Relaxed structures: Fm-3m Al(111) on I-43d Th3P4(110)

15 cells of Al(111) on 2 of Th3P4(110), with [1-32] along [1-1-1]; the film is strained by +2.5% and +0.4% in the plane and −0.9% along its normal. The learned potential PET-MAD placed the film on the substrate, for up to three pairs of terminations. DFT then relaxed up to 6 Å on each side of the interface, with the rest of the substrate held and the rest of the film rigid, and the same atoms of each slab alone.

The interface (Al90P64Th48), relaxed in r2SCAN+rVV10:
202
Lattice="7.4907 0 0 2.4969 14.1245 0 0 0 50.4" pbc="T T F"
P 0.758 3.299 6.599
P 5.752 10.361 6.599
Th 7.095 5.726 7.448
Th 4.598 12.788 7.448
P 4.125 0.648 7.468
P 1.629 7.71 7.468
Th 6.731 1.592 8.162
Th 4.234 8.655 8.162
P 4.274 5.621 8.4
P 9.268 12.684 8.4
Th 2.901 3.058 8.596
Th 7.895 10.12 8.596
P 1.594 0.662 9.596
P 6.587 7.724 9.596
P 7.871 4.24 9.655
P 5.374 11.302 9.655
Th 1.909 6.637 10.339
Th 6.902 13.699 10.339
P 5.282 2.335 10.492
P 2.785 9.397 10.492
Th 5.569 5.275 11.036
Th 3.072 12.338 11.036
P 2.857 4.051 11.615
P 7.851 11.113 11.615
Th 0.604 2.215 11.85
Th 5.598 9.277 11.85
P 2.571 0 12.585
P 6.316 0 12.585
P 3.819 7.062 12.585
P 7.564 7.062 12.585
Th 4.37 2.207 13.35
Th 1.873 9.269 13.35
P 6.634 4.085 13.544
P 4.137 11.147 13.544
Th 1.873 5.297 14.114
Th 6.866 12.359 14.114
P 1.64 2.319 14.684
P 6.634 9.382 14.684
Th 5.618 6.621 14.879
Th 3.121 13.683 14.879
P 5.385 0.658 15.643
P 4.137 4.189 15.643
P 2.889 7.72 15.643
P 9.131 11.251 15.643
Th 6.866 3.09 16.408
Th 4.37 10.152 16.408
P 7.882 5.851 16.602
P 5.385 12.913 16.602
Th 3.121 1.766 17.172
Th 8.115 8.828 17.172
P 0.392 0.554 17.742
P 5.385 7.616 17.742
Th 3.121 5.738 17.937
Th 8.115 12.8 17.937
P 1.322 3.531 18.701
P 5.067 3.531 18.701
P 2.571 10.593 18.701
P 6.316 10.593 18.701
Th 6.866 5.738 19.466
Th 4.37 12.8 19.466
P 4.137 0.554 19.66
P 1.64 7.616 19.66
Th 6.866 1.766 20.23
Th 4.37 8.828 20.23
P 4.137 5.851 20.8
P 9.131 12.913 20.8
Th 3.121 3.09 20.995
Th 8.115 10.152 20.995
P 1.64 0.658 21.759
P 7.882 4.189 21.759
P 6.634 7.72 21.759
P 5.385 11.251 21.759
Th 1.873 6.621 22.524
Th 6.866 13.683 22.524
P 5.385 2.319 22.718
P 2.889 9.382 22.718
Th 5.618 5.297 23.288
Th 3.121 12.359 23.288
P 2.888 4.085 23.858
P 7.882 11.147 23.858
Th 0.624 2.207 24.053
Th 5.618 9.269 24.053
P 2.571 0 24.817
P 6.316 0 24.817
P 3.819 7.062 24.817
P 7.564 7.062 24.817
Th 4.373 2.199 25.555
Th 1.868 9.263 25.576
P 6.647 4.083 25.788
P 4.135 11.133 25.766
Th 6.871 12.348 26.325
Th 1.874 5.278 26.365
P 1.629 2.3 26.945
P 6.643 9.381 26.959
Th 5.663 6.631 27.076
Th 3.154 13.656 27.092
P 5.386 0.687 27.835
P 4.156 4.125 27.81
P 9.117 11.217 27.826
P 2.861 7.723 27.852
Th 6.838 3.076 28.645
Th 4.335 10.179 28.597
P 5.389 12.859 28.823
P 7.972 5.742 29.032
Th 3.042 1.646 29.379
Th 8.104 8.754 29.425
P 5.419 7.745 29.842
Th 8.123 12.861 29.944
Th 3.354 5.714 29.96
P 0.337 0.756 30.216
P 2.472 10.667 30.767
P 4.982 3.207 30.862
Al 7.651 5.531 31.586
Al 7.035 2.783 32.309
Al 2.205 3.611 32.277
Al 5.319 7.39 32.25
Al 5.857 10.188 32.253
Al 1.656 0.736 32.352
Al 4.304 1.542 32.489
Al 3.105 9.107 32.508
Al 3.651 12.051 32.471
Al 6.229 12.997 32.502
Al 4.958 4.792 32.633
Al 7.901 8.242 32.622
Al 8.391 11.102 32.61
Al 9.019 13.993 32.638
Al 2.543 6.434 32.74
Al 5.928 1.438 34.748
Al 1.109 2.315 34.675
Al 3.737 3.285 34.684
Al 6.447 4.181 34.744
Al 6.896 6.967 34.723
Al 4.773 8.899 34.693
Al 2.606 10.795 34.744
Al 5.269 11.692 34.743
Al 3.243 0.409 34.772
Al 1.54 5.107 34.803
Al 4.256 6.151 34.845
Al 2.044 8.014 34.83
Al 7.366 9.859 34.792
Al 7.902 12.708 34.838
Al 3.111 13.636 34.768
Al 4.877 0.135 37.035
Al 7.54 1.077 37.035
Al 2.713 2.019 37.035
Al 5.376 2.96 37.035
Al 8.039 3.902 37.035
Al 3.212 4.844 37.035
Al 5.875 5.785 37.035
Al 8.539 6.727 37.035
Al 3.711 7.669 37.035
Al 6.375 8.61 37.035
Al 9.038 9.552 37.035
Al 4.211 10.493 37.035
Al 6.874 11.435 37.035
Al 9.537 12.377 37.035
Al 4.71 13.318 37.035
Al 1.658 0.763 39.31
Al 4.322 1.705 39.31
Al 6.985 2.647 39.31
Al 2.158 3.588 39.31
Al 4.821 4.53 39.31
Al 7.484 5.471 39.31
Al 2.657 6.413 39.31
Al 5.32 7.355 39.31
Al 7.984 8.296 39.31
Al 3.157 9.238 39.31
Al 5.82 10.18 39.31
Al 8.483 11.121 39.31
Al 3.656 12.063 39.31
Al 6.319 13.005 39.31
Al 8.983 13.946 39.31
Al 3.271 0.439 41.581
Al 5.934 1.38 41.581
Al 1.107 2.322 41.581
Al 3.77 3.263 41.581
Al 6.433 4.205 41.581
Al 1.606 5.147 41.581
Al 4.269 6.088 41.581
Al 6.933 7.03 41.581
Al 2.105 7.972 41.581
Al 4.769 8.913 41.581
Al 7.432 9.855 41.581
Al 2.605 10.796 41.581
Al 5.268 11.738 41.581
Al 7.931 12.68 41.581
Al 3.104 13.621 41.581
Al 4.885 0.113 43.88
Al 7.548 1.055 43.88
Al 2.721 1.996 43.88
Al 5.384 2.938 43.88
Al 8.048 3.88 43.88
Al 3.22 4.821 43.88
Al 5.884 5.763 43.88
Al 8.547 6.705 43.88
Al 3.72 7.646 43.88
Al 6.383 8.588 43.88
Al 9.046 9.53 43.88
Al 4.219 10.471 43.88
Al 6.883 11.413 43.88
Al 9.546 12.354 43.88
Al 4.719 13.296 43.88

The strained slab of Fm-3m Al(111) alone (Al90), relaxed in r2SCAN+rVV10:
90
Lattice="7.4907 0 0 2.4969 14.1245 0 0 0 25.6" pbc="T T F"
Al 1.636 0.702 7.093
Al 4.299 1.643 7.093
Al 6.963 2.585 7.093
Al 2.135 3.526 7.093
Al 4.799 4.468 7.093
Al 7.462 5.41 7.093
Al 2.635 6.351 7.093
Al 5.298 7.293 7.093
Al 7.961 8.235 7.093
Al 3.134 9.176 7.093
Al 5.797 10.118 7.093
Al 8.461 11.059 7.093
Al 3.633 12.001 7.093
Al 6.297 12.943 7.093
Al 8.96 13.884 7.093
Al 3.25 0.378 9.392
Al 5.913 1.319 9.392
Al 1.086 2.261 9.392
Al 3.749 3.203 9.392
Al 6.413 4.144 9.392
Al 1.586 5.086 9.392
Al 4.249 6.028 9.392
Al 6.912 6.969 9.392
Al 2.085 7.911 9.392
Al 4.748 8.852 9.392
Al 7.412 9.794 9.392
Al 2.584 10.736 9.392
Al 5.248 11.677 9.392
Al 7.911 12.619 9.392
Al 3.084 13.561 9.392
Al 4.862 0.052 11.662
Al 7.526 0.994 11.662
Al 2.698 1.936 11.662
Al 5.362 2.877 11.662
Al 8.025 3.819 11.662
Al 3.198 4.761 11.662
Al 5.861 5.702 11.662
Al 8.524 6.644 11.662
Al 3.697 7.585 11.662
Al 6.361 8.527 11.662
Al 9.024 9.469 11.662
Al 4.197 10.41 11.662
Al 6.86 11.352 11.662
Al 9.523 12.294 11.662
Al 4.696 13.235 11.662
Al 1.644 0.68 13.937
Al 4.307 1.622 13.937
Al 6.971 2.563 13.937
Al 2.143 3.505 13.937
Al 4.807 4.447 13.937
Al 7.47 5.388 13.937
Al 2.643 6.33 13.937
Al 5.306 7.272 13.937
Al 7.97 8.213 13.937
Al 3.142 9.155 13.937
Al 5.806 10.097 13.937
Al 8.469 11.038 13.937
Al 3.642 11.98 13.937
Al 6.305 12.921 13.937
Al 8.968 13.863 13.937
Al 3.256 0.355 16.208
Al 5.919 1.297 16.208
Al 1.092 2.239 16.208
Al 3.755 3.18 16.208
Al 6.419 4.122 16.208
Al 1.592 5.064 16.208
Al 4.255 6.005 16.208
Al 6.918 6.947 16.208
Al 2.091 7.888 16.208
Al 4.754 8.83 16.208
Al 7.418 9.772 16.208
Al 2.59 10.713 16.208
Al 5.254 11.655 16.208
Al 7.917 12.597 16.208
Al 3.09 13.538 16.208
Al 4.871 0.03 18.507
Al 7.534 0.972 18.507
Al 2.707 1.913 18.507
Al 5.37 2.855 18.507
Al 8.034 3.797 18.507
Al 3.206 4.738 18.507
Al 5.869 5.68 18.507
Al 8.533 6.622 18.507
Al 3.705 7.563 18.507
Al 6.369 8.505 18.507
Al 9.032 9.447 18.507
Al 4.205 10.388 18.507
Al 6.868 11.33 18.507
Al 9.532 12.271 18.507
Al 4.704 13.213 18.507
